Relaxed structures: Pmc21 ScAlN2(010) [wurtzite (10-10)] on Cmcm CsCuO(100)

3 cells of ScAlN2(010) on 1 of CsCuO(100), with [001] along [001]; the film is strained by +2.5% and −0.4% in the plane and −1.0% along its normal. The learned potential PET-MAD placed the film on the substrate, for up to three pairs of terminations. DFT then relaxed up to 6 Å on each side of the interface, with the rest of the substrate held and the rest of the film rigid, and the same atoms of each slab alone.

The interface (24 Al, 16 Cs, 16 Cu, 48 N, 16 O and 24 Sc atoms), relaxed in r2SCAN+rVV10:
144
Lattice="4.9161 0 0 0 10.2176 0 0 0 60.48" pbc="T T F"
Cs 1.233 2.037 7.838
Cs 3.693 8.2 7.843
O 3.677 3.778 7.994
Cu 2.45 5.121 7.986
Cu 4.91 5.117 7.986
O 1.221 6.461 7.993
Cu 0 0.002 10.776
Cu 2.457 0.006 10.776
O 1.227 1.343 10.77
O 3.684 8.884 10.777
Cs 3.691 3.24 10.918
Cs 1.236 6.99 10.921
Cs 1.229 1.838 13.877
O 3.687 3.764 13.877
Cu 0 5.109 13.877
Cu 2.458 5.109 13.877
O 1.229 6.453 13.877
Cs 3.687 8.38 13.877
Cu 0 0 16.88
Cu 2.458 0 16.88
O 1.229 1.344 16.88
Cs 3.687 3.271 16.88
Cs 1.229 6.947 16.88
O 3.687 8.873 16.88
Cs 1.229 1.838 19.884
O 3.687 3.764 19.884
Cu 0 5.109 19.884
Cu 2.458 5.109 19.884
O 1.229 6.453 19.884
Cs 3.687 8.38 19.884
Cu 0 0 22.887
Cu 2.458 0 22.887
O 1.229 1.344 22.887
Cs 3.687 3.271 22.887
Cs 1.229 6.947 22.887
O 3.687 8.873 22.887
O 3.714 3.766 25.83
Cu 0.019 5.099 25.771
O 1.239 6.434 25.822
Cs 1.56 1.827 25.908
Cu 2.477 5.101 25.87
Cs 3.363 8.387 25.891
Cs 4.714 3.184 28.775
Cs 0.154 6.983 28.758
Cu 2.497 10.187 29.121
O 2.347 1.747 29.268
O 2.584 8.409 29.282
Cu 0.118 10.18 30.21
Sc 2.252 1.643 31.35
Sc 2.309 8.52 31.349
N 0.141 5.08 31.424
N 0.103 1.612 31.523
Sc 2.253 5.082 31.504
N 0.14 8.555 31.519
Al 4.641 3.359 32.329
Al 4.655 6.804 32.324
N 2.735 3.378 32.438
N 2.748 6.785 32.443
N 2.715 10.191 32.507
Al 4.593 10.193 32.516
N 0.279 3.383 34.124
N 0.283 6.78 34.123
Al 2.161 3.369 34.238
Al 2.164 6.794 34.238
N 0.27 10.19 34.258
Al 2.148 10.189 34.277
N 2.552 5.08 35.135
N 2.549 1.69 35.159
Sc 4.713 1.701 35.218
Sc 4.726 5.082 35.178
N 2.551 8.473 35.16
Sc 4.715 8.461 35.217
N 0.09 1.676 37.317
Sc 2.261 1.674 37.272
N 0.09 5.082 37.317
Sc 2.261 5.08 37.272
N 0.09 8.488 37.317
Sc 2.261 8.485 37.272
Al 4.624 3.374 38.217
Al 4.624 6.78 38.217
Al 4.624 10.186 38.217
N 2.744 3.376 38.326
N 2.744 6.781 38.326
N 2.744 10.187 38.326
N 0.286 3.377 39.992
N 0.286 6.783 39.992
N 0.286 10.189 39.992
Al 2.168 3.374 40.102
Al 2.168 6.78 40.102
Al 2.168 10.186 40.102
N 2.546 1.678 41.002
Sc 4.721 1.674 41.047
N 2.546 5.084 41.002
Sc 4.721 5.08 41.047
N 2.546 8.49 41.002
Sc 4.721 8.486 41.047
Sc 2.261 1.674 43.128
Sc 2.261 5.08 43.128
Sc 2.261 8.485 43.128
N 0.09 1.676 43.173
N 0.09 5.082 43.173
N 0.09 8.488 43.173
Al 4.624 3.374 44.072
Al 4.624 6.78 44.072
Al 4.624 10.186 44.072
N 2.744 3.376 44.181
N 2.744 6.781 44.181
N 2.744 10.187 44.181
N 0.286 3.377 45.848
N 0.286 6.783 45.848
N 0.286 10.189 45.848
Al 2.168 3.374 45.958
Al 2.168 6.78 45.958
Al 2.168 10.186 45.958
N 2.546 1.678 46.858
Sc 4.721 1.674 46.903
N 2.546 5.084 46.858
Sc 4.721 5.08 46.903
N 2.546 8.49 46.858
Sc 4.721 8.486 46.903
N 0.09 1.677 49.021
Sc 2.266 1.678 48.977
N 0.09 5.083 49.021
Sc 2.266 5.083 48.977
N 0.09 8.489 49.021
Sc 2.266 8.489 48.977
Al 4.621 3.381 49.894
Al 4.621 6.787 49.894
Al 4.621 10.192 49.894
N 2.746 3.38 50.003
N 2.746 6.786 50.003
N 2.746 10.192 50.003
N 0.294 3.379 51.687
N 0.294 6.785 51.687
N 0.294 10.191 51.687
Al 2.213 3.378 51.821
Al 2.213 6.784 51.821
Al 2.213 10.19 51.821
N 2.629 1.674 52.622
Sc 4.675 1.676 52.642
N 2.629 5.08 52.622
Sc 4.675 5.082 52.642
N 2.629 8.486 52.622
Sc 4.675 8.488 52.642

The strained slab of Pmc21 ScAlN2(010) [wurtzite (10-10)] alone (24 Al, 48 N and 24 Sc atoms), relaxed in r2SCAN+rVV10:
96
Lattice="4.9161 0 0 0 10.2176 0 0 0 34.56" pbc="T T F"
N 0.178 1.67 6.743
Sc 2.223 1.67 6.699
N 0.177 5.076 6.743
Sc 2.223 5.076 6.699
N 0.178 8.482 6.742
Sc 2.223 8.482 6.699
Al 4.664 3.373 7.542
Al 4.664 6.779 7.543
Al 4.664 10.185 7.542
N 2.742 3.373 7.67
N 2.742 6.779 7.67
N 2.742 10.185 7.67
N 0.278 3.373 9.36
N 0.278 6.779 9.36
N 0.278 10.185 9.36
Al 2.155 3.373 9.467
Al 2.155 6.779 9.467
Al 2.155 10.185 9.467
N 2.55 1.67 10.344
N 2.549 5.076 10.344
N 2.55 8.482 10.344
Sc 4.721 1.67 10.39
Sc 4.721 5.076 10.39
Sc 4.721 8.482 10.39
N 0.089 1.67 12.51
Sc 2.261 1.667 12.464
N 0.089 5.076 12.51
Sc 2.261 5.073 12.464
N 0.089 8.482 12.51
Sc 2.261 8.479 12.464
Al 4.624 3.368 13.409
Al 4.624 6.774 13.409
Al 4.624 10.18 13.409
N 2.744 3.369 13.518
N 2.744 6.775 13.518
N 2.744 10.181 13.518
N 0.286 3.371 15.185
N 0.286 6.777 15.185
N 0.286 10.182 15.185
Al 2.167 3.368 15.294
Al 2.167 6.774 15.294
Al 2.167 10.18 15.294
N 2.546 1.672 16.195
Sc 4.721 1.668 16.239
N 2.546 5.078 16.195
Sc 4.721 5.074 16.239
N 2.546 8.484 16.195
Sc 4.721 8.479 16.239
Sc 2.261 1.667 18.32
Sc 2.261 5.073 18.32
Sc 2.261 8.479 18.32
N 0.089 1.67 18.365
N 0.089 5.076 18.365
N 0.089 8.482 18.365
Al 4.624 3.368 19.265
Al 4.624 6.774 19.265
Al 4.624 10.18 19.265
N 2.744 3.369 19.374
N 2.744 6.775 19.374
N 2.744 10.181 19.374
N 0.286 3.371 21.04
N 0.286 6.777 21.04
N 0.286 10.182 21.04
Al 2.167 3.368 21.15
Al 2.167 6.774 21.15
Al 2.167 10.18 21.15
N 2.546 1.672 22.05
Sc 4.721 1.668 22.095
N 2.546 5.078 22.05
Sc 4.721 5.074 22.095
N 2.546 8.484 22.05
Sc 4.721 8.479 22.095
N 0.089 1.671 24.213
Sc 2.265 1.671 24.17
N 0.089 5.077 24.213
Sc 2.265 5.077 24.17
N 0.089 8.483 24.213
Sc 2.265 8.483 24.17
Al 4.621 3.374 25.086
Al 4.621 6.78 25.086
Al 4.621 10.186 25.086
N 2.745 3.374 25.195
N 2.745 6.78 25.195
N 2.745 10.186 25.195
N 0.293 3.373 26.879
N 0.293 6.778 26.879
N 0.293 10.184 26.879
Al 2.213 3.372 27.013
Al 2.213 6.778 27.013
Al 2.213 10.184 27.013
N 2.629 1.668 27.814
Sc 4.675 1.67 27.834
N 2.629 5.074 27.814
Sc 4.675 5.076 27.834
N 2.629 8.48 27.814
Sc 4.675 8.482 27.834
